Relaxed surfaces of W2B (I4/mcm)

Miller indices refer to the conventional cell with roughly a = 5.6 Å, c = 4.7 Å. A slab's termination, or an adsorbate's site, needn't be the most stable one. Unless it was free, the lattice is the bulk crystal's, which may come from another functional.

A (001) slab (8 B and 16 W atoms), relaxed in r2SCAN with the first 14 atoms held:
24
Lattice="5.5609 0 0 0 5.5609 0 0 0 23.0668" pbc="T T F"
B 0 0 6.59
B 2.78 2.78 6.59
W 1.823 0.958 7.321
W 4.603 1.823 7.321
W 0.958 3.738 7.321
W 3.738 4.603 7.321
B 0 0 8.499
B 2.78 2.78 8.499
W 3.725 0.945 9.689
W 0.945 1.836 9.689
W 4.616 3.725 9.689
W 1.836 4.616 9.689
B 0 0 10.878
B 2.78 2.78 10.878
W 1.824 0.957 12.086
W 4.604 1.824 12.086
W 0.957 3.737 12.086
W 3.737 4.604 12.086
B 0 0 13.362
B 2.78 2.78 13.362
W 3.745 0.965 14.38
W 0.965 1.816 14.38
W 4.596 3.745 14.38
W 1.816 4.596 14.38

A (001) slab with H added as an adsorbate (8 B, 1 H and 16 W atoms), relaxed in r2SCAN with the first 14 atoms held:
25
Lattice="5.5609 0 0 0 5.5609 0 0 0 23.0668" pbc="T T F"
B 0 0 6.59
B 2.78 2.78 6.59
W 1.823 0.958 7.321
W 4.603 1.823 7.321
W 0.958 3.738 7.321
W 3.738 4.603 7.321
B 0 0 8.499
B 2.78 2.78 8.499
W 3.725 0.945 9.689
W 0.945 1.836 9.689
W 4.616 3.725 9.689
W 1.836 4.616 9.689
B 0 0 10.878
B 2.78 2.78 10.878
W 1.842 0.976 12.083
W 4.584 1.836 12.09
W 0.972 3.718 12.09
W 3.719 4.589 12.086
B 5.56 5.548 13.192
B 2.775 2.765 13.516
W 3.82 0.892 14.386
W 0.907 1.722 14.382
W 4.611 3.806 14.385
W 1.779 4.686 14.379
H 0.716 3.458 15.448

A (001) slab with H added as an adsorbate (8 B, 1 H and 16 W atoms), relaxed in r2SCAN with the first 14 atoms held:
25
Lattice="5.5609 0 0 0 5.5609 0 0 0 23.0668" pbc="T T F"
B 0 0 6.59
B 2.78 2.78 6.59
W 1.823 0.958 7.321
W 4.603 1.823 7.321
W 0.958 3.738 7.321
W 3.738 4.603 7.321
B 0 0 8.499
B 2.78 2.78 8.499
W 3.725 0.945 9.689
W 0.945 1.836 9.689
W 4.616 3.725 9.689
W 1.836 4.616 9.689
B 0 0 10.878
B 2.78 2.78 10.878
W 1.826 0.954 12.064
W 4.604 1.824 12.101
W 0.957 3.737 12.101
W 3.735 4.607 12.064
B 0 0 13.371
B 2.78 2.78 13.371
W 3.695 0.914 14.369
W 1.01 1.77 14.416
W 4.551 3.79 14.416
W 1.866 4.646 14.369
H 0 2.78 15.633

A (001) slab with N added as an adsorbate (8 B, 1 N and 16 W atoms), relaxed in r2SCAN with the first 14 atoms held:
25
Lattice="5.5609 0 0 0 5.5609 0 0 0 23.0668" pbc="T T F"
B 0 0 6.59
B 2.78 2.78 6.59
W 1.823 0.958 7.321
W 4.603 1.823 7.321
W 0.958 3.738 7.321
W 3.738 4.603 7.321
B 0 0 8.499
B 2.78 2.78 8.499
W 3.725 0.945 9.689
W 0.945 1.836 9.689
W 4.616 3.725 9.689
W 1.836 4.616 9.689
B 0 0 10.878
B 2.78 2.78 10.878
W 1.837 0.95 12.072
W 4.612 1.831 12.067
W 0.953 3.734 12.123
W 3.73 4.617 12.072
B 0.015 0 13.346
B 2.78 2.795 13.346
W 3.756 0.976 14.299
W 0.99 1.807 14.422
W 4.587 3.77 14.422
W 1.804 4.585 14.469
N 0.657 3.438 15.522

A (001) slab with N added as an adsorbate (8 B, 1 N and 16 W atoms), relaxed in r2SCAN with the first 14 atoms held:
25
Lattice="5.5609 0 0 0 5.5609 0 0 0 23.0668" pbc="T T F"
B 0 0 6.59
B 2.78 2.78 6.59
W 1.823 0.958 7.321
W 4.603 1.823 7.321
W 0.958 3.738 7.321
W 3.738 4.603 7.321
B 0 0 8.499
B 2.78 2.78 8.499
W 3.725 0.945 9.689
W 0.945 1.836 9.689
W 4.616 3.725 9.689
W 1.836 4.616 9.689
B 0 0 10.878
B 2.78 2.78 10.878
W 1.788 0.918 12.098
W 4.643 1.788 12.097
W 0.918 3.773 12.097
W 3.773 4.643 12.097
B 2.781 2.781 12.921
B 0 0 13.614
W 3.677 1.023 14.392
W 1.023 1.884 14.392
W 4.538 3.677 14.392
W 1.883 4.538 14.392
N 2.78 2.78 15.149

A (001) slab (8 B and 16 W atoms), relaxed in r2SCAN with the first 14 atoms held:
24
Lattice="5.5609 0 0 0 5.5609 0 0 0 23.0668" pbc="T T F"
B 0 0 6.59
B 2.78 2.78 6.59
W 1.823 0.958 7.321
W 4.603 1.823 7.321
W 0.958 3.738 7.321
W 3.738 4.603 7.321
B 0 0 8.499
B 2.78 2.78 8.499
W 3.725 0.945 9.689
W 0.945 1.836 9.689
W 4.616 3.725 9.689
W 1.836 4.616 9.689
B 0 0 10.878
B 2.78 2.78 10.878
W 1.843 0.983 12.085
W 4.578 1.842 12.085
W 0.984 3.718 12.085
W 3.719 4.577 12.085
B 0.001 5.56 13.153
B 2.781 2.779 13.541
W 3.818 0.877 14.381
W 0.88 1.742 14.381
W 4.685 3.815 14.381
W 1.746 4.682 14.381

A (001) slab (8 B and 16 W atoms), relaxed in HSE06+D4 with the first 14 atoms held:
24
Lattice="5.5609 0 0 0 5.5609 0 0 0 23.0668" pbc="T T F"
B 0 0 6.59
B 2.78 2.78 6.59
W 1.823 0.958 7.321
W 4.603 1.823 7.321
W 0.958 3.738 7.321
W 3.738 4.603 7.321
B 0 0 8.499
B 2.78 2.78 8.499
W 3.725 0.945 9.689
W 0.945 1.836 9.689
W 4.616 3.725 9.689
W 1.836 4.616 9.689
B 0 0 10.878
B 2.78 2.78 10.878
W 1.841 0.98 12.046
W 4.582 1.841 12.046
W 0.979 3.721 12.047
W 3.721 4.582 12.047
B 0 0.001 13.083
B 2.782 2.782 13.501
W 3.827 0.879 14.321
W 0.877 1.738 14.319
W 4.685 3.828 14.321
W 1.737 4.687 14.32

A (001) slab with N added as an adsorbate (8 B, 1 N and 16 W atoms), relaxed in HSE06+D4 with the first 14 atoms held:
25
Lattice="5.5609 0 0 0 5.5609 0 0 0 23.0668" pbc="T T F"
B 0 0 6.59
B 2.78 2.78 6.59
W 1.823 0.958 7.321
W 4.603 1.823 7.321
W 0.958 3.738 7.321
W 3.738 4.603 7.321
B 0 0 8.499
B 2.78 2.78 8.499
W 3.725 0.945 9.689
W 0.945 1.836 9.689
W 4.616 3.725 9.689
W 1.836 4.616 9.689
B 0 0 10.878
B 2.78 2.78 10.878
W 4.608 1.842 12.037
W 0.939 3.733 12.037
W 3.725 4.616 12.024
W 1.827 0.954 12.086
B 5.55 0.023 13.285
B 2.758 2.792 13.288
W 4.569 3.773 14.23
W 3.747 0.998 14.36
W 0.974 1.805 14.408
W 1.779 4.595 14.36
N 2.125 0.656 15.441
